Relaxed structures: Pnnm FeSe2(101) on Pnma CsPbBr3(010)

2 cells of FeSe2(101) on 1 of CsPbBr3(010), with [11-1] along [001]; the film is strained by +2.4% and −4.6% in the plane and +0.8% along its normal. The learned potential PET-MAD placed the film on the substrate, for up to three pairs of terminations. DFT then relaxed up to 6 Å on each side of the interface, with the rest of the substrate held and the rest of the film rigid, and the same atoms of each slab alone.

The interface (24 Br, 8 Cs, 32 Fe, 8 Pb and 64 Se atoms), relaxed in r2SCAN+rVV10:
136
Lattice="7.9385 0 0 0 8.429 0 0 0 60.48" pbc="T T F"
Br 0.334 0.029 7.823
Br 3.622 4.257 7.827
Cs 7.91 3.66 8.11
Cs 4.011 7.874 8.11
Br 5.485 1.664 10.429
Br 6.424 5.88 10.432
Pb 0.011 8.424 10.746
Pb 3.96 4.213 10.75
Br 1.503 2.573 11.219
Br 2.468 6.785 11.219
Cs 3.791 0.582 13.781
Br 4.482 4.184 13.781
Cs 0.179 4.796 13.781
Br 7.426 8.398 13.781
Br 1.507 2.561 16.312
Br 2.463 6.776 16.312
Pb 0 0 16.721
Pb 3.969 4.215 16.721
Br 5.476 1.653 17.129
Br 6.432 5.868 17.129
Br 0.513 0.031 19.66
Cs 7.76 3.633 19.66
Br 3.457 4.245 19.66
Cs 4.148 7.847 19.66
Br 5.476 1.653 22.191
Br 6.432 5.868 22.191
Pb 0 0 22.599
Pb 3.969 4.215 22.599
Br 1.507 2.561 23.007
Br 2.463 6.776 23.007
Br 4.602 4.109 25.526
Cs 0.182 4.794 25.458
Br 7.279 8.396 25.52
Cs 3.687 0.564 25.584
Br 2.099 6.648 27.88
Br 1.648 2.582 28.011
Pb 3.913 4.361 28.446
Pb 7.802 0.167 28.537
Br 5.213 1.561 29.346
Br 6.266 6.243 29.379
Se 7.535 3.128 31.3
Se 3.491 7.308 31.26
Se 0.647 0.004 31.421
Se 4.555 4.216 31.372
Fe 5.506 2.168 31.91
Fe 5.45 6.317 31.948
Fe 1.458 2.105 32.058
Fe 1.544 6.399 32.069
Se 6.379 0.033 32.474
Se 3.495 1.103 32.462
Se 2.407 4.237 32.499
Se 7.461 5.335 32.524
Se 5.952 2.696 34.132
Se 4.905 5.834 34.139
Se 0.931 1.601 34.185
Se 2.001 6.921 34.197
Fe 2.892 0.619 34.774
Fe 6.859 0.619 34.768
Fe 2.894 4.846 34.774
Fe 6.861 4.827 34.775
Se 3.816 2.733 35.378
Se 0.898 3.833 35.414
Se 7.773 6.947 35.398
Se 4.87 8.04 35.402
Se 2.334 0.077 37.012
Se 7.351 1.17 37.02
Se 6.303 4.292 37.012
Se 3.382 5.384 37.02
Fe 0.34 3.286 37.648
Fe 4.31 3.289 37.646
Fe 0.34 7.504 37.646
Fe 4.309 7.5 37.648
Se 5.237 1.192 38.271
Se 2.316 2.283 38.284
Se 1.268 5.406 38.271
Se 6.285 6.498 38.284
Se 7.729 2.778 39.892
Se 4.808 3.87 39.9
Se 3.76 6.993 39.892
Se 0.838 8.085 39.9
Fe 1.766 1.772 40.528
Fe 5.735 1.775 40.526
Fe 1.766 5.99 40.526
Fe 5.735 5.986 40.528
Se 3.741 0.769 41.165
Se 2.693 3.892 41.152
Se 7.711 4.984 41.165
Se 6.662 8.107 41.152
Se 1.217 1.264 42.773
Se 6.233 2.357 42.781
Se 5.186 5.479 42.773
Se 2.264 6.571 42.781
Fe 3.192 0.258 43.409
Fe 7.161 0.261 43.407
Fe 3.192 4.476 43.407
Fe 7.161 4.472 43.409
Se 4.119 2.378 44.032
Se 1.198 3.47 44.045
Se 0.15 6.593 44.032
Se 5.167 7.684 44.045
Se 7.659 0.843 45.661
Se 6.612 3.965 45.653
Se 3.69 5.057 45.661
Se 2.642 8.179 45.653
Fe 0.648 2.958 46.289
Fe 4.618 2.962 46.287
Fe 0.648 7.176 46.287
Fe 4.618 7.173 46.289
Se 5.545 0.864 46.913
Se 2.624 1.956 46.926
Se 1.576 5.079 46.913
Se 6.593 6.171 46.926
Se 0.08 2.419 48.525
Se 5.117 3.525 48.537
Se 4.05 6.634 48.525
Se 1.148 7.739 48.537
Fe 2.059 1.421 49.165
Fe 6.03 1.417 49.164
Fe 2.06 5.632 49.164
Fe 6.028 5.635 49.165
Se 4.029 0.438 49.745
Se 2.963 3.538 49.74
Se 0.059 4.652 49.745
Se 6.932 7.753 49.74
Se 1.416 0.953 51.477
Se 6.458 2.066 51.472
Se 5.386 5.168 51.477
Se 2.488 6.281 51.472
Fe 3.476 0.005 51.863
Fe 3.37 4.092 51.865
Fe 7.446 4.22 51.863
Fe 7.34 8.306 51.865
Se 4.318 2.081 52.595
Se 1.397 3.204 52.631
Se 0.349 6.295 52.595
Se 5.367 7.419 52.631

The strained slab of Pnnm FeSe2(101) alone (32 Fe and 64 Se atoms), relaxed in r2SCAN+rVV10:
96
Lattice="7.9385 0 0 0 8.429 0 0 0 34.56" pbc="T T F"
Se 7.528 3.047 6.619
Se 3.558 7.262 6.619
Se 4.634 4.179 6.662
Se 0.664 8.394 6.662
Fe 1.475 2.067 7.366
Fe 5.538 2.185 7.37
Fe 5.444 6.281 7.366
Fe 1.569 6.399 7.37
Se 6.42 0.001 7.766
Se 3.525 1.108 7.782
Se 2.45 4.215 7.766
Se 7.494 5.322 7.782
Se 0.935 1.593 9.485
Se 5.973 2.705 9.5
Se 4.905 5.807 9.485
Se 2.004 6.92 9.5
Fe 2.891 0.619 10.091
Fe 6.861 0.632 10.086
Fe 2.892 4.847 10.086
Fe 6.861 4.834 10.091
Se 3.806 2.735 10.705
Se 0.903 3.832 10.718
Se 7.775 6.95 10.705
Se 4.872 8.047 10.718
Se 2.333 0.084 12.325
Se 7.35 1.176 12.334
Se 6.302 4.298 12.325
Se 3.381 5.391 12.334
Fe 0.339 3.292 12.962
Fe 4.309 3.295 12.96
Fe 0.339 7.51 12.96
Fe 4.308 7.506 12.962
Se 5.236 1.198 13.585
Se 2.315 2.289 13.598
Se 1.266 5.412 13.585
Se 6.284 6.504 13.598
Se 7.728 2.784 15.206
Se 4.806 3.877 15.214
Se 3.759 6.999 15.206
Se 0.837 8.091 15.214
Fe 1.765 1.778 15.842
Fe 5.734 1.782 15.84
Fe 1.765 5.996 15.84
Fe 5.734 5.992 15.842
Se 3.74 0.775 16.479
Se 2.692 3.898 16.466
Se 7.71 4.99 16.479
Se 6.661 8.113 16.466
Se 1.216 1.27 18.086
Se 6.232 2.363 18.095
Se 5.185 5.485 18.086
Se 2.263 6.577 18.095
Fe 3.191 0.264 18.723
Fe 7.16 0.268 18.721
Fe 3.191 4.482 18.721
Fe 7.16 4.479 18.723
Se 4.118 2.384 19.346
Se 0.149 6.599 19.346
Se 1.197 3.476 19.359
Se 5.166 7.691 19.359
Se 7.658 0.849 20.975
Se 6.611 3.971 20.967
Se 3.689 5.063 20.975
Se 2.641 8.185 20.967
Fe 0.647 2.965 21.603
Fe 4.617 2.968 21.601
Fe 0.647 7.183 21.601
Fe 4.617 7.179 21.603
Se 5.544 0.871 22.227
Se 2.623 1.962 22.239
Se 1.575 5.085 22.227
Se 6.592 6.177 22.239
Se 0.079 2.425 23.839
Se 4.048 6.64 23.839
Se 5.116 3.531 23.851
Se 1.147 7.745 23.851
Fe 2.058 1.427 24.479
Fe 6.029 1.423 24.478
Fe 2.059 5.638 24.478
Fe 6.027 5.641 24.479
Se 4.028 0.444 25.059
Se 2.962 3.544 25.054
Se 0.058 4.658 25.059
Se 6.931 7.759 25.054
Se 1.415 0.959 26.791
Se 6.457 2.072 26.786
Se 5.384 5.174 26.791
Se 2.487 6.287 26.786
Fe 3.475 0.012 27.177
Fe 3.369 4.098 27.179
Fe 7.444 4.226 27.177
Fe 7.338 8.312 27.179
Se 4.317 2.087 27.909
Se 1.396 3.211 27.945
Se 0.348 6.302 27.909
Se 5.365 7.425 27.945

The interface (24 Br, 8 Cs, 32 Fe, 8 Pb and 64 Se atoms), relaxed in r2SCAN+rVV10:
136
Lattice="7.9385 0 0 0 8.429 0 0 0 60.48" pbc="T T F"
Br 1.505 2.503 7.928
Br 2.477 6.724 7.928
Pb 3.928 4.142 8.15
Pb 0.044 8.354 8.15
Br 5.606 1.722 8.709
Br 6.309 5.936 8.715
Br 0.515 0.004 10.976
Cs 7.768 3.653 11.027
Br 3.457 4.221 10.98
Cs 4.153 7.87 11.025
Br 5.476 1.653 13.573
Br 6.432 5.868 13.573
Pb 0 0 13.981
Pb 3.969 4.215 13.981
Br 1.507 2.561 14.389
Br 2.463 6.776 14.389
Cs 3.791 0.582 16.92
Br 4.482 4.184 16.92
Cs 0.179 4.796 16.92
Br 7.426 8.398 16.92
Br 1.507 2.561 19.451
Br 2.463 6.776 19.451
Pb 0 0 19.859
Pb 3.969 4.215 19.859
Br 5.476 1.653 20.268
Br 6.432 5.868 20.268
Br 0.513 0.031 22.798
Cs 7.76 3.633 22.798
Br 3.457 4.245 22.798
Cs 4.148 7.847 22.798
Br 5.613 1.769 25.179
Br 6.363 5.924 25.314
Pb 0.001 0.004 25.77
Pb 3.974 4.218 25.774
Br 1.61 2.444 25.863
Br 2.436 6.735 25.89
Cs 4.132 0.461 28.14
Cs 0.32 4.754 28.219
Br 3.793 4.038 28.762
Br 7.615 8.283 28.753
Se 1.81 1.519 30.821
Se 6.809 2.648 30.834
Se 5.787 5.738 30.831
Se 2.839 6.857 30.828
Fe 7.732 0.597 31.449
Fe 3.77 4.812 31.45
Fe 3.675 0.513 31.589
Fe 7.649 4.726 31.593
Se 4.653 2.658 31.995
Se 1.759 3.753 31.962
Se 0.684 6.872 31.992
Se 5.722 7.969 31.969
Se 0.227 1.117 33.644
Se 4.196 5.332 33.647
Se 3.134 0.009 33.692
Se 7.109 4.223 33.694
Fe 1.131 3.248 34.272
Fe 5.101 3.256 34.279
Fe 1.127 7.47 34.278
Fe 5.095 7.466 34.273
Se 6.02 1.15 34.885
Se 3.11 2.246 34.911
Se 2.05 5.364 34.884
Se 7.074 6.461 34.91
Se 0.572 2.712 36.512
Se 5.588 3.804 36.52
Se 4.541 6.926 36.512
Se 1.619 8.018 36.52
Fe 2.547 1.705 37.148
Fe 6.516 1.709 37.146
Fe 2.547 5.923 37.146
Fe 6.516 5.92 37.148
Se 4.522 0.703 37.784
Se 3.474 3.826 37.772
Se 0.553 4.917 37.784
Se 7.443 8.04 37.772
Se 1.998 1.198 39.392
Se 7.014 2.29 39.4
Se 5.967 5.412 39.392
Se 3.045 6.505 39.4
Fe 0.004 0.195 40.026
Fe 3.973 0.191 40.028
Fe 0.003 4.406 40.028
Fe 3.973 4.409 40.026
Se 4.9 2.312 40.652
Se 1.979 3.404 40.665
Se 0.931 6.526 40.652
Se 5.948 7.618 40.665
Se 0.501 0.776 42.281
Se 7.393 3.898 42.273
Se 4.471 4.991 42.281
Se 3.423 8.113 42.273
Fe 1.429 2.892 42.909
Fe 5.399 2.896 42.907
Fe 1.429 7.11 42.907
Fe 5.399 7.106 42.909
Se 6.326 0.798 43.532
Se 3.405 1.89 43.545
Se 2.357 5.012 43.532
Se 7.374 6.104 43.545
Se 0.88 2.384 45.153
Se 5.896 3.477 45.161
Se 4.849 6.599 45.153
Se 1.927 7.691 45.161
Fe 2.855 1.378 45.789
Fe 6.824 1.382 45.787
Fe 2.855 5.596 45.787
Fe 6.824 5.593 45.789
Se 4.83 0.376 46.426
Se 3.782 3.498 46.413
Se 0.861 4.59 46.426
Se 7.752 7.713 46.413
Se 2.287 0.839 48.025
Se 7.324 1.944 48.037
Se 6.256 5.053 48.025
Se 3.354 6.159 48.037
Fe 0.296 4.055 48.665
Fe 4.267 4.051 48.665
Fe 0.298 8.266 48.665
Fe 4.265 8.269 48.665
Se 5.17 1.958 49.241
Se 2.266 3.072 49.245
Se 1.2 6.172 49.241
Se 6.235 7.286 49.245
Se 0.726 0.486 50.972
Se 7.592 3.587 50.977
Se 4.695 4.7 50.972
Se 3.623 7.802 50.977
Fe 5.577 2.511 51.366
Fe 1.714 2.64 51.363
Fe 1.608 6.726 51.366
Fe 5.683 6.854 51.363
Se 6.525 0.5 52.095
Se 3.604 1.624 52.131
Se 2.556 4.715 52.095
Se 7.573 5.839 52.131
